Relaxed structures from a DFT study of these cases:
- a 2-atom Ni cluster on bare cubic TaN(100), distorted
- a single Ni adatom on bare cubic TaN(100), distorted
- a 3-atom Ni cluster on bare cubic TaN(100), distorted
- a 4-atom Ni cluster on bare cubic TaN(100), distorted
- a 5-atom Ni cluster on bare cubic TaN(100), distorted
- a 6-atom Ni cluster on bare cubic TaN(100), distorted

They can include metastable forms and reference structures, such as a clean host or a free molecule. Learned potentials proposed many of the starting structures, and made any amorphous part.

A slab (N48Ni3Ta48), relaxed in PBEsol with the first 32 atoms held:
99
Lattice="12.4087 0 0 0 12.4087 0 0 0 23.4" pbc="T T F"
N 0 0 2
N 3.102 0 2
N 6.204 0 2
N 9.307 0 2
Ta 1.551 1.551 2
Ta 4.653 1.551 2
Ta 7.755 1.551 2
Ta 10.858 1.551 2
N 0 3.102 2
N 3.102 3.102 2
N 6.204 3.102 2
N 9.307 3.102 2
Ta 1.551 4.653 2
Ta 4.653 4.653 2
Ta 7.755 4.653 2
Ta 10.858 4.653 2
N 0 6.204 2
N 3.102 6.204 2
N 6.204 6.204 2
N 9.307 6.204 2
Ta 1.551 7.755 2
Ta 4.653 7.755 2
Ta 7.755 7.755 2
Ta 10.858 7.755 2
N 0 9.306 2
N 3.102 9.306 2
N 6.204 9.306 2
N 9.307 9.306 2
Ta 1.551 10.858 2
Ta 4.653 10.858 2
Ta 7.755 10.858 2
Ta 10.858 10.858 2
Ta 6.365 0.005 4.138
N 4.666 1.381 4.121
N 10.887 1.387 4.138
N 1.532 1.714 4.114
N 7.759 1.72 4.113
Ta 12.254 3.13 4.124
N 7.754 4.484 4.109
N 4.651 4.818 4.107
N 10.853 4.829 4.148
Ta 0.156 6.196 4.139
Ta 2.941 6.208 4.135
Ta 6.353 6.2 4.148
N 4.653 7.579 4.112
N 10.851 7.598 4.116
N 1.544 7.915 4.146
N 7.742 7.918 4.111
N 1.548 10.685 4.11
N 7.737 10.7 4.115
N 4.671 11.024 4.123
N 10.873 11.025 4.114
Ta 0.159 12.4 4.136
Ta 9.195 0.006 4.179
Ta 3.222 3.099 4.205
Ta 6.071 3.1 4.165
Ta 9.443 3.103 4.211
N 1.55 4.493 4.155
Ta 9.18 6.204 4.177
Ta 3.213 9.292 4.208
Ta 6.058 9.301 4.16
Ta 9.412 9.315 4.189
Ta 12.272 9.3 4.158
Ta 2.985 12.404 4.187
Ta 1.644 1.461 6.213
Ta 4.629 1.571 6.21
Ta 7.8 1.567 6.201
Ta 4.655 4.56 6.212
Ta 7.777 4.632 6.198
N 12.287 6.313 6.218
Ta 4.639 7.836 6.218
Ta 7.803 7.803 6.202
Ta 10.754 7.86 6.228
Ta 4.608 10.808 6.213
Ta 7.812 10.844 6.207
Ta 10.794 10.802 6.209
Ta 1.623 10.866 6.201
Ta 10.753 1.621 6.256
N 0.042 2.986 6.272
Ta 10.705 4.639 6.316
N 3.238 6.202 6.313
Ta 1.561 7.862 6.312
Ta 1.679 4.543 6.35
N 6.223 6.211 6.396
N 0.011 12.393 6.38
N 6.22 12.403 6.406
N 9.319 0.001 6.541
N 6.218 3.069 6.506
N 9.283 6.224 6.513
N 6.22 9.331 6.488
N 12.397 9.337 6.463
N 3.126 3.037 6.572
N 9.234 3.095 6.632
N 3.109 9.327 6.619
N 3.164 12.376 6.586
N 9.258 9.345 6.696
Ni 12.319 3.59 7.989
Ni 0.238 5.929 7.956
Ni 2.571 6.224 8.019

A slab (N48Ni3Ta48), relaxed in PBEsol with the first 32 atoms held:
99
Lattice="12.4087 0 0 0 12.4087 0 0 0 23.4" pbc="T T F"
N 0 0 2
N 3.102 0 2
N 6.204 0 2
N 9.307 0 2
Ta 1.551 1.551 2
Ta 4.653 1.551 2
Ta 7.755 1.551 2
Ta 10.858 1.551 2
N 0 3.102 2
N 3.102 3.102 2
N 6.204 3.102 2
N 9.307 3.102 2
Ta 1.551 4.653 2
Ta 4.653 4.653 2
Ta 7.755 4.653 2
Ta 10.858 4.653 2
N 0 6.204 2
N 3.102 6.204 2
N 6.204 6.204 2
N 9.307 6.204 2
Ta 1.551 7.755 2
Ta 4.653 7.755 2
Ta 7.755 7.755 2
Ta 10.858 7.755 2
N 0 9.306 2
N 3.102 9.306 2
N 6.204 9.306 2
N 9.307 9.306 2
Ta 1.551 10.858 2
Ta 4.653 10.858 2
Ta 7.755 10.858 2
Ta 10.858 10.858 2
Ta 2.95 0.001 4.147
N 4.654 1.379 4.097
N 1.567 1.734 4.109
N 7.776 1.711 4.109
Ta 9.485 3.108 4.081
N 1.567 4.486 4.108
N 7.766 4.496 4.141
N 4.659 4.825 4.112
Ta 2.957 6.21 4.149
Ta 9.155 6.202 4.145
N 4.646 7.588 4.117
N 10.851 7.589 4.11
N 1.56 7.924 4.115
N 7.768 7.93 4.114
Ta 3.249 9.305 4.148
Ta 9.455 9.314 4.147
N 1.555 10.695 4.115
N 7.767 10.684 4.113
N 4.64 11.028 4.107
N 10.867 11.031 4.122
Ta 0.123 0.019 4.2
Ta 9.172 0.003 4.151
N 10.85 1.394 4.168
Ta 3.262 3.108 4.154
Ta 6.103 3.109 4.198
Ta 12.282 3.113 4.199
N 10.853 4.826 4.15
Ta 0.122 6.203 4.187
Ta 6.333 6.201 4.206
Ta 6.083 9.307 4.186
Ta 12.289 9.309 4.198
Ta 6.335 12.4 4.173
Ta 1.526 1.527 6.198
Ta 4.659 1.576 6.199
N 9.312 3.171 6.164
Ta 1.526 4.687 6.2
Ta 4.689 4.656 6.211
Ta 1.507 7.748 6.206
Ta 7.681 7.729 6.202
Ta 4.705 7.765 6.208
Ta 10.925 7.805 6.2
Ta 4.685 10.815 6.194
Ta 10.927 10.792 6.216
Ta 1.497 10.876 6.206
Ta 7.681 10.851 6.209
Ta 7.622 1.453 6.276
Ta 10.991 1.627 6.332
Ta 10.98 4.643 6.29
Ta 7.718 4.739 6.3
N 3.112 3.116 6.443
N 3.095 6.224 6.445
N 9.318 6.238 6.379
N 3.1 9.3 6.438
N 9.307 9.295 6.425
N 9.31 12.315 6.383
N 3.088 12.39 6.438
N 6.123 12.363 6.506
N 0.102 3.117 6.558
N 6.134 3.116 6.593
N 0.005 6.226 6.593
N 6.16 6.224 6.609
N 0.043 9.3 6.613
N 6.197 9.296 6.603
N 12.396 12.407 6.56
Ni 9.154 0.842 8.041
Ni 9.491 3.176 7.951
Ni 7.172 2.876 8.173

A slab (N48Ni3Ta48), relaxed in PBEsol with the first 32 atoms held:
99
Lattice="12.4087 0 0 0 12.4087 0 0 0 23.4" pbc="T T F"
N 0 0 2
N 3.102 0 2
N 6.204 0 2
N 9.307 0 2
Ta 1.551 1.551 2
Ta 4.653 1.551 2
Ta 7.755 1.551 2
Ta 10.858 1.551 2
N 0 3.102 2
N 3.102 3.102 2
N 6.204 3.102 2
N 9.307 3.102 2
Ta 1.551 4.653 2
Ta 4.653 4.653 2
Ta 7.755 4.653 2
Ta 10.858 4.653 2
N 0 6.204 2
N 3.102 6.204 2
N 6.204 6.204 2
N 9.307 6.204 2
Ta 1.551 7.755 2
Ta 4.653 7.755 2
Ta 7.755 7.755 2
Ta 10.858 7.755 2
N 0 9.306 2
N 3.102 9.306 2
N 6.204 9.306 2
N 9.307 9.306 2
Ta 1.551 10.858 2
Ta 4.653 10.858 2
Ta 7.755 10.858 2
Ta 10.858 10.858 2
Ta 2.941 0.006 4.144
N 10.851 1.373 4.108
N 1.56 1.717 4.141
N 7.764 1.727 4.104
Ta 3.272 3.102 4.084
Ta 9.458 3.102 4.143
N 1.56 4.487 4.141
N 7.764 4.478 4.104
N 10.851 4.831 4.108
Ta 2.941 6.199 4.144
Ta 9.147 6.206 4.138
N 4.646 7.584 4.123
N 10.847 7.583 4.113
N 1.567 7.93 4.119
N 7.761 7.924 4.113
Ta 3.262 9.307 4.134
Ta 9.456 9.306 4.147
N 1.567 10.683 4.119
N 7.761 10.689 4.113
N 4.646 11.03 4.123
N 10.846 11.03 4.113
Ta 9.147 12.407 4.139
Ta 0.136 -0.001 4.202
Ta 6.316 0.011 4.203
N 4.639 1.381 4.164
Ta 6.07 3.102 4.199
Ta 12.3 3.102 4.195
N 4.639 4.823 4.164
Ta 0.136 6.205 4.202
Ta 6.316 6.194 4.202
Ta 6.085 9.307 4.199
Ta 12.299 9.307 4.202
Ta 7.732 1.539 6.193
Ta 10.889 1.577 6.195
N 3.065 3.102 6.173
Ta 10.889 4.628 6.195
Ta 7.732 4.666 6.193
Ta 1.448 7.753 6.22
Ta 4.754 7.84 6.221
Ta 7.708 7.757 6.2
Ta 10.898 7.791 6.201
Ta 4.754 10.773 6.221
Ta 10.898 10.822 6.201
Ta 1.448 10.86 6.22
Ta 7.708 10.857 6.2
Ta 1.415 1.544 6.3
Ta 4.794 1.63 6.321
Ta 4.794 4.575 6.321
Ta 1.415 4.661 6.3
N 3.107 6.343 6.298
N 3.107 12.27 6.298
N 9.32 3.102 6.449
N 9.299 6.207 6.418
N 3.102 9.306 6.396
N 9.307 9.307 6.447
N 9.299 12.406 6.419
N 6.208 6.209 6.542
N 6.208 12.404 6.542
N 6.313 3.102 6.595
N 12.386 3.102 6.563
N 12.333 6.222 6.56
N 12.383 9.307 6.634
N 12.333 12.392 6.56
N 6.281 9.306 6.658
Ni 3.087 0.683 7.946
Ni 3.088 5.523 7.946
Ni 3.158 3.104 7.981

A slab (N48Ni3Ta48, net moment 1.2 μB), relaxed in r2SCAN+rVV10 with the first 32 atoms held:
99
Lattice="12.4087 0 0 0 12.4087 0 0 0 23.4" pbc="T T F"
N 0 0 2
N 3.102 0 2
N 6.204 0 2
N 9.307 0 2
Ta 1.551 1.551 2
Ta 4.653 1.551 2
Ta 7.755 1.551 2
Ta 10.858 1.551 2
N 0 3.102 2
N 3.102 3.102 2
N 6.204 3.102 2
N 9.307 3.102 2
Ta 1.551 4.653 2
Ta 4.653 4.653 2
Ta 7.755 4.653 2
Ta 10.858 4.653 2
N 0 6.204 2
N 3.102 6.204 2
N 6.204 6.204 2
N 9.307 6.204 2
Ta 1.551 7.755 2
Ta 4.653 7.755 2
Ta 7.755 7.755 2
Ta 10.858 7.755 2
N 0 9.306 2
N 3.102 9.306 2
N 6.204 9.306 2
N 9.307 9.306 2
Ta 1.551 10.858 2
Ta 4.653 10.858 2
Ta 7.755 10.858 2
Ta 10.858 10.858 2
N 10.845 1.37 4.139
N 1.573 1.741 4.132
N 7.786 1.735 4.113
Ta 3.311 3.11 4.079
Ta 9.48 3.109 4.117
N 1.574 4.483 4.124
N 7.785 4.483 4.143
N 10.845 4.85 4.115
Ta 9.145 6.224 4.121
N 4.641 7.574 4.149
N 1.599 7.945 4.113
N 7.765 7.945 4.115
Ta 3.294 9.316 4.125
Ta 9.475 9.317 4.111
N 1.595 10.686 4.119
N 7.764 10.685 4.15
N 10.849 11.039 4.13
N 4.641 11.06 4.125
Ta 9.147 12.4 4.121
Ta 0.148 0 4.21
Ta 2.902 0.019 4.16
Ta 6.321 0.015 4.248
N 4.632 1.377 4.197
Ta 6.074 3.108 4.223
Ta 12.315 3.104 4.226
N 4.631 4.845 4.181
Ta 0.143 6.223 4.209
Ta 2.906 6.205 4.16
Ta 6.32 6.197 4.248
N 10.839 7.591 4.154
Ta 6.073 9.315 4.233
Ta 12.327 9.308 4.224
Ta 7.693 1.487 6.201
Ta 10.933 1.619 6.219
N 3.058 3.102 6.161
Ta 10.934 4.576 6.207
Ta 7.696 4.689 6.218
Ta 7.675 7.698 6.201
Ta 1.425 7.83 6.235
Ta 4.749 7.827 6.244
Ta 10.965 7.849 6.244
Ta 1.431 10.78 6.238
Ta 4.754 10.769 6.227
Ta 10.969 10.757 6.231
Ta 7.677 10.891 6.223
Ta 1.401 1.586 6.308
Ta 4.806 1.625 6.346
Ta 1.399 4.628 6.298
Ta 4.808 4.556 6.345
N 3.084 6.328 6.295
N 3.098 12.285 6.293
N 9.319 3.101 6.391
N 9.301 6.202 6.371
N 3.118 9.305 6.414
N 9.31 9.306 6.376
N 9.303 12.405 6.372
N 6.345 3.092 6.647
N 6.163 6.201 6.631
N 12.335 6.226 6.56
N 6.164 12.396 6.638
N 12.338 12.386 6.554
N 12.394 3.103 6.718
N 6.298 9.297 6.673
N 12.392 9.308 6.893
Ni 3.058 0.673 7.978
Ni 3.201 3.092 8.018
Ni 3.085 5.52 7.972

A slab (N48Ni3Ta48), relaxed in RPBE with the first 32 atoms held:
99
Lattice="12.4087 0 0 0 12.4087 0 0 0 23.4" pbc="T T F"
N 0 0 2
N 3.102 0 2
N 6.204 0 2
N 9.307 0 2
Ta 1.551 1.551 2
Ta 4.653 1.551 2
Ta 7.755 1.551 2
Ta 10.858 1.551 2
N 0 3.102 2
N 3.102 3.102 2
N 6.204 3.102 2
N 9.307 3.102 2
Ta 1.551 4.653 2
Ta 4.653 4.653 2
Ta 7.755 4.653 2
Ta 10.858 4.653 2
N 0 6.204 2
N 3.102 6.204 2
N 6.204 6.204 2
N 9.307 6.204 2
Ta 1.551 7.755 2
Ta 4.653 7.755 2
Ta 7.755 7.755 2
Ta 10.858 7.755 2
N 0 9.306 2
N 3.102 9.306 2
N 6.204 9.306 2
N 9.307 9.306 2
Ta 1.551 10.858 2
Ta 4.653 10.858 2
Ta 7.755 10.858 2
Ta 10.858 10.858 2
Ta 3.254 3.103 4.12
Ta 2.955 0.002 4.176
Ta 9.14 0 4.178
N 4.637 1.395 4.229
N 10.847 1.376 4.158
N 1.557 1.706 4.194
N 7.762 1.721 4.153
Ta 9.45 3.102 4.196
N 1.556 4.497 4.194
N 7.762 4.483 4.153
N 4.637 4.81 4.229
N 10.846 4.827 4.159
Ta 2.955 6.202 4.176
Ta 9.141 6.204 4.178
N 4.647 7.596 4.186
N 10.842 7.586 4.172
N 1.564 7.916 4.169
N 7.771 7.913 4.152
Ta 3.243 9.306 4.183
Ta 9.457 9.306 4.195
N 1.564 10.696 4.169
N 7.771 10.7 4.151
N 4.647 11.017 4.187
N 10.842 11.027 4.171
Ta 6.312 0.01 4.255
Ta 6.083 3.102 4.303
Ta 12.305 3.102 4.27
Ta 0.12 6.206 4.285
Ta 6.312 6.194 4.255
Ta 6.113 9.307 4.265
Ta 12.309 9.306 4.272
Ta 0.12 12.407 4.284
Ta 7.714 1.575 6.294
Ta 10.901 1.582 6.293
N 3.058 3.102 6.274
Ta 7.715 4.627 6.294
Ta 10.901 4.621 6.293
Ta 1.454 7.763 6.334
Ta 7.676 7.818 6.305
Ta 10.924 7.804 6.316
Ta 4.773 7.861 6.345
Ta 4.773 10.75 6.345
Ta 7.676 10.794 6.304
Ta 10.924 10.809 6.316
Ta 1.454 10.85 6.334
Ta 1.434 1.521 6.417
Ta 4.774 1.64 6.447
Ta 4.775 4.564 6.448
Ta 1.435 4.684 6.416
N 3.124 6.306 6.375
N 3.124 12.307 6.376
N 9.287 6.212 6.463
N 3.102 9.307 6.51
N 9.287 12.4 6.462
N 9.329 3.102 6.584
N 6.212 6.206 6.646
N 9.32 9.306 6.559
N 6.211 12.406 6.647
N 12.404 3.102 6.715
N 12.326 6.222 6.724
N 12.325 12.391 6.724
N 6.304 3.102 6.838
N 12.4 9.307 6.875
N 6.259 9.306 6.999
Ni 3.066 0.612 8.139
Ni 3.066 5.593 8.139
Ni 3.136 3.102 8.156

A slab (N48Ni4Ta48), relaxed in PBEsol with the first 32 atoms held:
100
Lattice="12.4087 0 0 0 12.4087 0 0 0 23.4" pbc="T T F"
N 0 0 2
N 3.102 0 2
N 6.204 0 2
N 9.307 0 2
Ta 1.551 1.551 2
Ta 4.653 1.551 2
Ta 7.755 1.551 2
Ta 10.858 1.551 2
N 0 3.102 2
N 3.102 3.102 2
N 6.204 3.102 2
N 9.307 3.102 2
Ta 1.551 4.653 2
Ta 4.653 4.653 2
Ta 7.755 4.653 2
Ta 10.858 4.653 2
N 0 6.204 2
N 3.102 6.204 2
N 6.204 6.204 2
N 9.307 6.204 2
Ta 1.551 7.755 2
Ta 4.653 7.755 2
Ta 7.755 7.755 2
Ta 10.858 7.755 2
N 0 9.306 2
N 3.102 9.306 2
N 6.204 9.306 2
N 9.307 9.306 2
Ta 1.551 10.858 2
Ta 4.653 10.858 2
Ta 7.755 10.858 2
Ta 10.858 10.858 2
Ta 9.168 0.002 4.141
N 4.635 1.388 4.116
N 10.863 1.375 4.112
N 1.561 1.716 4.112
N 7.751 1.72 4.113
Ta 9.449 3.094 4.141
N 1.547 4.482 4.106
N 4.635 4.829 4.108
N 10.849 4.804 4.147
Ta 9.147 6.212 4.097
N 4.64 7.572 4.109
N 1.548 7.926 4.098
Ta 9.444 9.299 4.113
N 1.565 10.678 4.107
N 7.753 10.698 4.127
N 4.644 11.02 4.113
N 10.843 11.024 4.137
Ta 2.945 12.406 4.136
Ta 6.315 0.001 4.198
Ta 3.249 3.106 4.158
Ta 6.084 3.11 4.187
Ta 12.287 3.105 4.212
N 7.769 4.483 4.152
Ta 0.117 6.198 4.152
Ta 2.936 6.2 4.151
Ta 6.33 6.196 4.2
N 10.847 7.596 4.156
N 7.759 7.913 4.163
Ta 3.255 9.299 4.153
Ta 6.084 9.292 4.197
Ta 12.276 9.311 4.205
Ta 0.125 12.396 4.185
Ta 7.684 1.507 6.2
Ta 1.5 1.557 6.202
Ta 4.704 1.556 6.21
Ta 10.923 1.591 6.2
Ta 1.526 4.594 6.213
Ta 4.687 4.638 6.199
N 9.291 6.12 6.182
Ta 1.545 7.773 6.207
Ta 4.695 7.767 6.198
N 9.249 9.395 6.25
Ta 1.528 10.871 6.194
Ta 4.714 10.862 6.205
Ta 7.668 10.95 6.223
Ta 10.907 4.531 6.295
Ta 7.633 4.704 6.274
Ta 7.615 7.694 6.319
Ta 10.994 7.875 6.349
Ta 10.949 10.812 6.253
N 3.095 0.006 6.424
N 9.308 0.009 6.401
N 9.286 3.079 6.394
N 0.075 6.183 6.394
N 3.082 6.194 6.418
N 3.125 3.077 6.465
N 3.138 9.327 6.453
N 0.003 -0.001 6.562
N 6.153 0.025 6.64
N 0.043 3.063 6.63
N 6.203 3.093 6.585
N 6.107 6.192 6.608
N 6.213 9.319 6.55
N 0.105 9.353 6.56
Ni 9.344 6.388 7.968
Ni 9.436 8.838 7.997
Ni 11.779 6.296 8.103
Ni 10.508 7.545 9.518

A slab (N48Ni4Ta48), relaxed in PBEsol with the first 32 atoms held:
100
Lattice="12.4087 0 0 0 12.4087 0 0 0 23.4" pbc="T T F"
N 0 0 2
N 3.102 0 2
N 6.204 0 2
N 9.307 0 2
Ta 1.551 1.551 2
Ta 4.653 1.551 2
Ta 7.755 1.551 2
Ta 10.858 1.551 2
N 0 3.102 2
N 3.102 3.102 2
N 6.204 3.102 2
N 9.307 3.102 2
Ta 1.551 4.653 2
Ta 4.653 4.653 2
Ta 7.755 4.653 2
Ta 10.858 4.653 2
N 0 6.204 2
N 3.102 6.204 2
N 6.204 6.204 2
N 9.307 6.204 2
Ta 1.551 7.755 2
Ta 4.653 7.755 2
Ta 7.755 7.755 2
Ta 10.858 7.755 2
N 0 9.306 2
N 3.102 9.306 2
N 6.204 9.306 2
N 9.307 9.306 2
Ta 1.551 10.858 2
Ta 4.653 10.858 2
Ta 7.755 10.858 2
Ta 10.858 10.858 2
Ta 9.147 0.009 4.142
N 10.842 1.385 4.112
N 1.516 1.71 4.108
N 7.759 1.724 4.128
Ta 3.252 3.11 4.145
Ta 6.026 3.09 4.1
Ta 9.446 3.107 4.15
N 7.746 4.484 4.097
N 10.851 4.834 4.106
Ta 2.933 6.161 4.101
N 4.635 7.588 4.112
N 10.862 7.58 4.113
N 1.591 7.912 4.147
N 7.745 7.92 4.121
Ta 3.269 9.313 4.131
Ta 9.454 9.293 4.131
N 1.572 10.685 4.116
N 7.769 10.693 4.124
N 4.637 11.04 4.113
N 10.828 11.009 4.12
Ta 2.947 0.01 4.151
Ta 6.309 0.016 4.224
N 4.628 1.389 4.154
Ta 12.268 3.108 4.185
N 1.535 4.47 4.151
N 4.642 4.795 4.174
Ta 0.141 6.202 4.216
Ta 6.315 6.193 4.212
Ta 9.167 6.207 4.167
Ta 6.077 9.313 4.201
Ta 12.308 9.294 4.196
Ta 0.103 12.392 4.196
Ta 1.433 1.434 6.21
Ta 7.683 1.485 6.241
Ta 10.891 1.526 6.197
N 2.961 2.966 6.234
N 6.287 3.124 6.239
Ta 10.876 4.653 6.193
Ta 7.79 4.758 6.218
N 3.159 6.298 6.21
Ta 7.763 7.765 6.209
Ta 10.905 7.772 6.198
Ta 4.741 7.872 6.222
Ta 4.727 10.849 6.202
Ta 10.918 10.829 6.205
Ta 1.472 10.885 6.207
Ta 7.706 10.924 6.211
Ta 4.65 1.437 6.31
Ta 1.389 4.633 6.305
Ta 1.45 7.68 6.273
N 9.307 3.091 6.401
N 3.11 9.322 6.38
N 9.321 9.325 6.431
N 12.378 3.068 6.545
Ta 4.864 4.843 6.485
N 9.337 6.249 6.497
N 6.286 6.335 6.548
N 3.072 12.369 6.458
N 9.308 12.401 6.453
N 12.321 6.205 6.584
N 0.024 9.292 6.587
N 6.272 9.35 6.585
N 6.192 12.378 6.615
N 12.336 12.36 6.657
Ni 3.401 3.417 7.944
Ni 5.82 3.016 7.998
Ni 2.947 5.844 7.957
Ni 4.849 4.912 8.952

A slab (N48Ni4Ta48), relaxed in PBEsol with the first 32 atoms held:
100
Lattice="12.4087 0 0 0 12.4087 0 0 0 23.4" pbc="T T F"
N 0 0 2
N 3.102 0 2
N 6.204 0 2
N 9.307 0 2
Ta 1.551 1.551 2
Ta 4.653 1.551 2
Ta 7.755 1.551 2
Ta 10.858 1.551 2
N 0 3.102 2
N 3.102 3.102 2
N 6.204 3.102 2
N 9.307 3.102 2
Ta 1.551 4.653 2
Ta 4.653 4.653 2
Ta 7.755 4.653 2
Ta 10.858 4.653 2
N 0 6.204 2
N 3.102 6.204 2
N 6.204 6.204 2
N 9.307 6.204 2
Ta 1.551 7.755 2
Ta 4.653 7.755 2
Ta 7.755 7.755 2
Ta 10.858 7.755 2
N 0 9.306 2
N 3.102 9.306 2
N 6.204 9.306 2
N 9.307 9.306 2
Ta 1.551 10.858 2
Ta 4.653 10.858 2
Ta 7.755 10.858 2
Ta 10.858 10.858 2
Ta 2.95 0.009 4.13
Ta 9.166 0.007 4.135
N 4.645 1.4 4.119
N 10.878 1.37 4.115
N 1.558 1.723 4.114
N 7.745 1.721 4.115
Ta 9.456 3.078 4.128
N 1.547 4.493 4.146
N 7.793 4.479 4.131
N 4.627 4.836 4.103
N 10.853 4.803 4.144
Ta 0.129 6.213 4.124
Ta 2.932 6.202 4.148
Ta 9.171 6.216 4.134
N 4.65 7.561 4.1
N 1.554 7.933 4.103
Ta 9.46 9.29 4.11
N 1.592 10.681 4.107
N 7.759 10.698 4.131
N 4.642 11.014 4.114
N 10.841 11.026 4.129
Ta 3.249 3.117 4.158
Ta 6.083 3.118 4.194
Ta 12.291 3.111 4.229
Ta 6.332 6.191 4.189
N 10.859 7.606 4.159
N 7.769 7.912 4.153
Ta 3.267 9.291 4.156
Ta 6.088 9.284 4.2
Ta 12.283 9.313 4.216
Ta 0.133 12.391 4.198
Ta 6.316 12.406 4.21
Ta 4.702 1.529 6.211
Ta 7.673 1.493 6.201
Ta 1.507 1.553 6.202
Ta 10.923 1.583 6.203
Ta 4.681 4.641 6.194
Ta 7.597 4.665 6.229
Ta 1.59 7.788 6.212
Ta 4.704 7.761 6.191
N 9.277 9.408 6.22
Ta 10.97 10.835 6.246
Ta 1.54 10.888 6.197
Ta 4.728 10.87 6.205
Ta 7.678 10.939 6.235
Ta 10.883 4.507 6.292
Ta 1.476 4.579 6.275
N 9.215 6.071 6.258
N 0.061 6.23 6.278
Ta 7.612 7.655 6.303
N 3.098 0.009 6.438
N 9.31 0.013 6.391
N 9.277 3.064 6.389
N 3.081 6.186 6.402
N 3.117 3.087 6.456
Ta 11.039 7.942 6.46
N 3.164 9.336 6.461
N 6.211 9.317 6.525
N 0.016 0.013 6.576
N 0.031 3.036 6.622
N 6.178 3.063 6.589
N 6.114 6.178 6.633
N 0.145 9.38 6.554
N 6.16 0.016 6.662
Ni 12.042 6.061 8.027
Ni 9.621 6.489 7.984
Ni 9.241 8.914 7.967
Ni 11.119 7.986 8.942

A slab (N48Ni4Ta48), relaxed in PBEsol with the first 32 atoms held:
100
Lattice="12.4087 0 0 0 12.4087 0 0 0 23.4" pbc="T T F"
N 0 0 2
N 3.102 0 2
N 6.204 0 2
N 9.307 0 2
Ta 1.551 1.551 2
Ta 4.653 1.551 2
Ta 7.755 1.551 2
Ta 10.858 1.551 2
N 0 3.102 2
N 3.102 3.102 2
N 6.204 3.102 2
N 9.307 3.102 2
Ta 1.551 4.653 2
Ta 4.653 4.653 2
Ta 7.755 4.653 2
Ta 10.858 4.653 2
N 0 6.204 2
N 3.102 6.204 2
N 6.204 6.204 2
N 9.307 6.204 2
Ta 1.551 7.755 2
Ta 4.653 7.755 2
Ta 7.755 7.755 2
Ta 10.858 7.755 2
N 0 9.306 2
N 3.102 9.306 2
N 6.204 9.306 2
N 9.307 9.306 2
Ta 1.551 10.858 2
Ta 4.653 10.858 2
Ta 7.755 10.858 2
Ta 10.858 10.858 2
Ta 9.165 0.012 4.143
N 4.645 1.387 4.114
N 10.867 1.386 4.113
N 1.569 1.707 4.118
N 7.754 1.732 4.113
Ta 3.26 3.102 4.134
Ta 9.449 3.101 4.144
N 1.567 4.498 4.115
N 7.774 4.488 4.134
N 4.631 4.829 4.112
N 10.86 4.814 4.125
Ta 9.165 6.213 4.113
N 4.661 7.588 4.103
N 1.559 7.942 4.108
Ta 6.082 9.31 4.144
Ta 9.459 9.3 4.098
N 1.568 10.684 4.107
N 7.76 10.712 4.143
N 4.665 11.026 4.108
N 10.84 11.027 4.149
Ta 6.331 0.003 4.21
Ta 6.081 3.115 4.185
Ta 12.301 3.103 4.194
Ta 0.12 6.221 4.197
Ta 2.951 6.218 4.157
Ta 6.333 6.197 4.209
N 10.852 7.602 4.16
N 7.761 7.911 4.16
Ta 3.266 9.312 4.154
Ta 12.28 9.319 4.197
Ta 0.122 12.4 4.191
Ta 2.961 12.402 4.164
Ta 1.501 1.544 6.212
Ta 4.704 1.541 6.204
Ta 7.687 1.525 6.198
Ta 10.921 1.588 6.2
Ta 4.686 4.643 6.199
Ta 10.945 4.565 6.22
Ta 1.488 4.654 6.206
Ta 7.664 4.69 6.246
Ta 1.512 7.741 6.197
Ta 4.638 7.735 6.209
N 9.331 9.392 6.183
Ta 1.521 10.88 6.2
Ta 4.659 10.911 6.215
N 9.355 6.114 6.254
Ta 10.996 7.819 6.312
Ta 10.98 10.813 6.27
Ta 7.722 10.995 6.29
N 9.328 0.028 6.401
N 3.109 3.099 6.419
N 9.305 3.095 6.405
Ta 7.614 7.629 6.352
N 3.116 9.317 6.429
N 6.128 9.325 6.365
N 3.083 0.027 6.477
N 3.067 6.181 6.461
N 12.399 6.192 6.55
N 0.003 0.012 6.59
N 6.163 0.036 6.616
N 0.05 3.076 6.627
N 6.197 3.1 6.566
N 6.1 6.162 6.564
N 0.094 9.321 6.594
Ni 9.193 6.701 7.992
Ni 9.241 9.144 7.964
Ni 6.809 9.24 8.083
Ni 8.068 7.971 9.491
